Relaxed structures from a DFT study of N on O's site in HfSiO4 (I41/amd)

They can include metastable forms, forms that only their symmetry keeps from distorting, and reference structures, such as a clean host or a free molecule. Many lattices were held, and may come from another functional. Learned potentials proposed many of the starting structures, and made any amorphous part.

A supercell with the defect (16 Hf, 1 N, 63 O and 16 Si atoms, net moment 1 μB), relaxed in r2SCAN:
96
Lattice="-6.5812 -6.5812 -5.9708 -6.5812 6.5812 5.9708 -6.5812 6.5812 -5.9708" pbc="T T T"
O -13.162 0.433 -10.785
Si -13.162 1.645 -9.704
O -14.377 1.649 -8.628
O -11.947 1.649 -8.628
Hf -9.876 1.642 -8.205
O -9.877 -2.862 -7.795
O -9.877 -0.433 -7.793
O -16.456 3.722 -7.797
O -9.869 3.722 -7.797
O -13.163 3.719 -7.139
Si -9.872 -1.648 -6.718
Hf -13.162 1.655 -6.721
Si -16.451 4.935 -6.718
Si -9.874 4.935 -6.718
O -11.087 1.648 -6.303
O -8.659 1.646 -6.296
O -11.089 -1.648 -5.643
O -8.66 -1.649 -5.638
O -17.668 4.934 -5.645
O -15.24 4.929 -5.638
O -11.085 4.929 -5.638
O -8.658 4.934 -5.645
Hf -6.581 -1.648 -5.224
Si -9.875 1.646 -5.222
Hf -13.163 4.924 -5.228
Hf -6.581 4.937 -5.235
O -6.581 -3.723 -4.811
O -6.581 0.432 -4.808
O -13.162 0.454 -4.813
O -13.162 2.866 -4.806
O -6.581 2.862 -4.812
O -13.162 6.962 -4.79
O -9.878 0.431 -4.146
O -9.876 2.859 -4.145
O -16.456 7.011 -4.146
O -9.869 7.01 -4.146
Hf -9.874 -1.644 -3.731
Si -6.581 1.649 -3.732
Si -13.162 1.656 -3.726
Hf -16.452 4.935 -3.734
Hf -9.873 4.935 -3.734
Si -13.162 8.158 -3.699
O -7.796 -1.646 -3.319
O -5.367 -1.646 -3.319
O -14.38 4.924 -3.308
O -11.945 4.925 -3.308
O -7.797 4.95 -3.333
O -5.366 4.95 -3.333
O -14.377 1.647 -2.65
O -7.8 1.648 -2.661
O -5.362 1.648 -2.661
O -11.948 1.648 -2.65
O -14.384 8.175 -2.635
O -11.941 8.175 -2.635
Si -6.581 4.948 -2.258
Si -6.581 -1.643 -2.241
Hf -9.871 1.646 -2.24
Hf -3.291 1.646 -2.24
Si -13.163 4.928 -2.235
Hf -9.868 8.223 -2.234
O -9.86 -0.427 -1.82
O -3.302 -0.427 -1.82
O -9.867 3.719 -1.825
O -9.866 6.148 -1.823
O -6.581 -0.435 -1.16
O -13.163 3.714 -1.156
O -6.582 3.732 -1.196
O -13.163 6.14 -1.152
O -6.581 6.167 -1.181
O -13.163 10.293 -1.178
Hf -6.581 1.651 -0.754
Hf -13.162 1.641 -0.743
Si -9.872 4.933 -0.748
Hf -13.162 8.22 -0.734
O -11.081 1.645 -0.331
O -2.081 1.645 -0.331
O -8.648 1.654 -0.316
O -4.515 1.654 -0.316
O -11.084 8.227 -0.325
O -8.656 8.229 -0.332
O -11.084 4.932 0.332
O -8.656 4.934 0.328
Hf -6.582 4.982 0.722
Si -9.869 8.227 0.749
Si -9.871 1.645 0.751
Si -3.291 1.645 0.751
N -6.581 2.87 1.16
O -9.861 2.859 1.829
O -3.301 2.858 1.829
O -9.866 7.012 1.825
O -9.868 9.44 1.826
Hf -9.87 4.938 2.24
O -7.801 4.964 2.653
O -5.361 4.964 2.653
Si -6.581 4.934 3.722
O -6.581 6.144 4.81

A supercell with the defect (16 Hf, 1 N, 63 O and 16 Si atoms, net moment 1 μB), relaxed in HSE06:
96
Lattice="-6.5812 -6.5812 -5.9708 -6.5812 6.5812 5.9708 -6.5812 6.5812 -5.9708" pbc="T T T"
O -13.162 0.436 -10.787
Si -13.162 1.645 -9.704
O -14.375 1.648 -8.626
O -11.95 1.648 -8.626
Hf -9.876 1.642 -8.204
O -9.877 -2.859 -7.797
O -9.877 -0.436 -7.796
O -16.455 3.724 -7.799
O -9.87 3.724 -7.799
O -13.163 3.722 -7.137
Si -9.872 -1.648 -6.718
Hf -13.162 1.656 -6.721
Si -16.452 4.935 -6.718
Si -9.874 4.935 -6.718
O -11.085 1.648 -6.305
O -8.662 1.647 -6.298
O -11.086 -1.647 -5.641
O -8.663 -1.649 -5.636
O -17.665 4.933 -5.643
O -15.242 4.929 -5.636
O -11.083 4.929 -5.636
O -8.66 4.933 -5.643
Hf -6.581 -1.648 -5.224
Si -9.875 1.646 -5.222
Hf -13.163 4.925 -5.228
Hf -6.581 4.937 -5.235
O -6.581 -3.726 -4.812
O -6.581 0.434 -4.811
O -13.162 0.458 -4.815
O -13.162 2.864 -4.808
O -6.581 2.859 -4.814
O -13.163 6.965 -4.792
O -9.877 0.434 -4.144
O -9.876 2.857 -4.142
O -16.454 7.013 -4.144
O -9.871 7.013 -4.145
Hf -9.874 -1.644 -3.731
Si -6.581 1.648 -3.733
Si -13.162 1.657 -3.726
Hf -16.452 4.935 -3.734
Hf -9.873 4.935 -3.734
Si -13.163 8.155 -3.697
O -7.793 -1.645 -3.321
O -5.369 -1.645 -3.321
O -14.377 4.925 -3.31
O -11.948 4.925 -3.31
O -7.794 4.95 -3.335
O -5.368 4.95 -3.335
O -7.797 1.647 -2.66
O -5.365 1.647 -2.66
O -14.374 1.647 -2.648
O -11.951 1.647 -2.648
O -14.381 8.176 -2.631
O -11.944 8.176 -2.631
Si -6.581 4.948 -2.258
Si -6.581 -1.643 -2.241
Hf -9.871 1.646 -2.24
Hf -3.291 1.647 -2.24
Si -13.163 4.928 -2.235
Hf -9.868 8.223 -2.234
O -9.861 -0.431 -1.822
O -3.301 -0.431 -1.823
O -9.867 3.722 -1.826
O -9.867 6.145 -1.825
O -6.581 -0.438 -1.158
O -13.163 3.717 -1.154
O -6.581 3.736 -1.192
O -6.581 6.164 -1.178
O -13.162 10.296 -1.175
O -13.163 6.137 -1.149
Hf -6.581 1.65 -0.757
Hf -13.162 1.641 -0.743
Si -9.871 4.933 -0.747
Hf -13.163 8.22 -0.733
O -11.078 1.646 -0.333
O -2.085 1.646 -0.333
O -8.65 1.654 -0.319
O -4.513 1.655 -0.32
O -11.082 8.228 -0.327
O -8.659 8.229 -0.334
O -11.081 4.931 0.335
O -8.658 4.934 0.33
Hf -6.581 4.985 0.722
Si -9.869 8.228 0.749
Si -9.87 1.645 0.75
Si -3.293 1.646 0.75
N -6.581 2.868 1.157
O -9.86 2.856 1.831
O -3.303 2.856 1.831
O -9.866 7.015 1.827
O -9.868 9.438 1.828
Hf -9.869 4.937 2.24
O -7.798 4.963 2.651
O -5.364 4.963 2.651
Si -6.581 4.935 3.722
O -6.581 6.142 4.813

A supercell with the defect (16 Hf, 1 N, 63 O and 16 Si atoms, net moment 1 μB), relaxed in PBEsol:
96
Lattice="-6.5812 -6.5812 -5.9708 -6.5812 6.5812 5.9708 -6.5812 6.5812 -5.9708" pbc="T T T"
O -13.163 0.431 -10.795
Si -13.163 1.645 -9.704
O -14.38 1.647 -8.619
O -11.945 1.647 -8.619
Hf -9.876 1.642 -8.205
O -9.876 -2.864 -7.805
O -9.877 -0.431 -7.803
O -16.457 3.72 -7.807
O -9.869 3.72 -7.807
O -13.163 3.716 -7.13
Si -9.871 -1.648 -6.719
Hf -13.163 1.653 -6.72
Si -16.452 4.935 -6.718
Si -9.874 4.935 -6.718
O -11.09 1.648 -6.313
O -8.657 1.646 -6.305
O -11.089 -1.65 -5.633
O -8.657 -1.649 -5.629
O -17.67 4.934 -5.636
O -15.238 4.928 -5.628
O -11.088 4.929 -5.629
O -8.655 4.934 -5.636
Hf -6.581 -1.647 -5.223
Si -9.875 1.646 -5.222
Hf -13.163 4.924 -5.228
Hf -6.581 4.937 -5.235
O -6.581 -3.72 -4.82
O -6.581 0.43 -4.816
O -13.162 0.45 -4.822
O -13.162 2.867 -4.815
O -6.581 2.864 -4.821
O -13.163 6.964 -4.801
O -9.879 0.428 -4.137
O -9.877 2.861 -4.135
O -16.455 7.008 -4.137
O -9.87 7.008 -4.137
Hf -9.873 -1.644 -3.731
Si -6.581 1.649 -3.731
Si -13.162 1.655 -3.726
Hf -16.452 4.935 -3.734
Hf -9.873 4.935 -3.734
Si -13.163 8.167 -3.703
O -7.798 -1.645 -3.328
O -5.365 -1.645 -3.327
O -14.382 4.926 -3.319
O -11.943 4.926 -3.319
O -7.8 4.95 -3.342
O -5.363 4.95 -3.342
O -7.803 1.648 -2.651
O -5.359 1.648 -2.651
O -14.379 1.647 -2.641
O -11.946 1.647 -2.64
O -14.386 8.177 -2.626
O -11.939 8.177 -2.626
Si -6.581 4.949 -2.259
Si -6.582 -1.642 -2.24
Hf -9.871 1.647 -2.24
Hf -3.291 1.647 -2.241
Si -13.163 4.929 -2.236
Hf -9.868 8.224 -2.234
O -9.86 -0.425 -1.829
O -3.302 -0.425 -1.829
O -9.868 3.717 -1.834
O -9.867 6.151 -1.832
O -6.581 3.73 -1.187
O -6.581 6.169 -1.172
O -13.163 10.291 -1.167
O -6.582 -0.433 -1.148
O -13.163 3.713 -1.147
O -13.163 6.143 -1.143
Hf -6.581 1.652 -0.75
Hf -13.163 1.641 -0.744
Si -9.873 4.933 -0.748
Hf -13.163 8.22 -0.734
O -11.084 1.645 -0.341
O -2.079 1.645 -0.341
O -8.647 1.655 -0.325
O -4.516 1.656 -0.325
O -11.087 8.228 -0.334
O -8.654 8.229 -0.342
O -11.087 4.932 0.342
O -8.655 4.931 0.338
Hf -6.581 4.974 0.721
Si -9.869 8.227 0.748
Si -9.873 1.646 0.752
Si -3.29 1.646 0.752
N -6.581 2.874 1.148
O -9.866 2.861 1.84
O -3.297 2.861 1.84
O -9.865 7.009 1.834
O -9.867 9.442 1.836
Hf -9.871 4.937 2.24
O -7.804 4.961 2.643
O -5.359 4.961 2.643
Si -6.581 4.933 3.722
O -6.582 6.147 4.818

A supercell with the defect (16 Hf, 1 N, 63 O and 16 Si atoms, net moment 1 μB), relaxed in RPBE:
96
Lattice="-6.5812 -6.5812 -5.9708 -6.5812 6.5812 5.9708 -6.5812 6.5812 -5.9708" pbc="T T T"
O -13.162 0.427 -10.784
Si -13.162 1.645 -9.704
O -14.383 1.648 -8.629
O -11.942 1.648 -8.629
Hf -9.876 1.642 -8.205
O -9.876 -2.868 -7.795
O -9.877 -0.427 -7.792
O -16.457 3.716 -7.797
O -9.868 3.716 -7.797
O -13.163 3.714 -7.14
Si -9.871 -1.649 -6.719
Hf -13.162 1.654 -6.72
Si -16.452 4.935 -6.718
Si -9.874 4.935 -6.718
O -11.093 1.648 -6.302
O -8.653 1.646 -6.295
O -11.093 -1.651 -5.644
O -8.653 -1.649 -5.64
O -17.674 4.933 -5.646
O -15.234 4.928 -5.639
O -11.091 4.928 -5.639
O -8.651 4.933 -5.646
Hf -6.581 -1.647 -5.223
Si -9.875 1.646 -5.222
Hf -13.163 4.925 -5.229
Hf -6.581 4.937 -5.235
O -6.581 -3.716 -4.81
O -13.162 0.447 -4.812
O -6.581 0.426 -4.806
O -13.162 2.871 -4.805
O -6.581 2.868 -4.81
O -13.163 6.961 -4.792
O -9.879 0.424 -4.148
O -9.876 2.865 -4.145
O -16.456 7.004 -4.147
O -9.869 7.004 -4.147
Hf -9.873 -1.645 -3.731
Si -6.581 1.649 -3.73
Si -13.162 1.655 -3.726
Hf -16.452 4.935 -3.734
Hf -9.873 4.935 -3.734
Si -13.163 8.166 -3.703
O -7.802 -1.644 -3.317
O -5.361 -1.645 -3.317
O -14.386 4.926 -3.309
O -11.939 4.926 -3.308
O -7.803 4.95 -3.332
O -5.36 4.95 -3.332
O -14.383 1.647 -2.651
O -11.942 1.647 -2.651
O -7.807 1.648 -2.661
O -5.356 1.648 -2.661
O -14.39 8.179 -2.637
O -11.935 8.178 -2.637
Si -6.581 4.949 -2.258
Si -6.581 -1.641 -2.24
Hf -9.871 1.646 -2.24
Hf -3.291 1.646 -2.24
Si -13.163 4.929 -2.236
Hf -9.868 8.224 -2.234
O -9.86 -0.422 -1.819
O -3.303 -0.422 -1.819
O -9.867 3.713 -1.824
O -9.867 6.154 -1.821
O -6.582 -0.428 -1.158
O -13.163 3.71 -1.158
O -6.581 3.726 -1.196
O -13.163 6.147 -1.153
O -6.581 6.172 -1.182
O -13.163 10.287 -1.178
Hf -13.162 1.641 -0.744
Hf -6.581 1.653 -0.749
Si -9.873 4.932 -0.748
Hf -13.163 8.221 -0.734
O -11.087 1.645 -0.331
O -2.075 1.645 -0.331
O -8.643 1.655 -0.314
O -4.52 1.655 -0.315
O -11.091 8.228 -0.324
O -8.651 8.229 -0.332
O -11.091 4.932 0.331
O -8.651 4.929 0.327
Hf -6.581 4.975 0.722
Si -9.869 8.227 0.748
Si -9.873 1.645 0.752
Si -3.29 1.645 0.752
N -6.581 2.877 1.158
O -9.865 2.864 1.829
O -3.298 2.864 1.829
O -9.865 7.005 1.823
O -9.868 9.446 1.825
Hf -9.871 4.936 2.24
O -7.807 4.96 2.653
O -5.355 4.96 2.653
Si -6.581 4.932 3.722
O -6.581 6.15 4.808
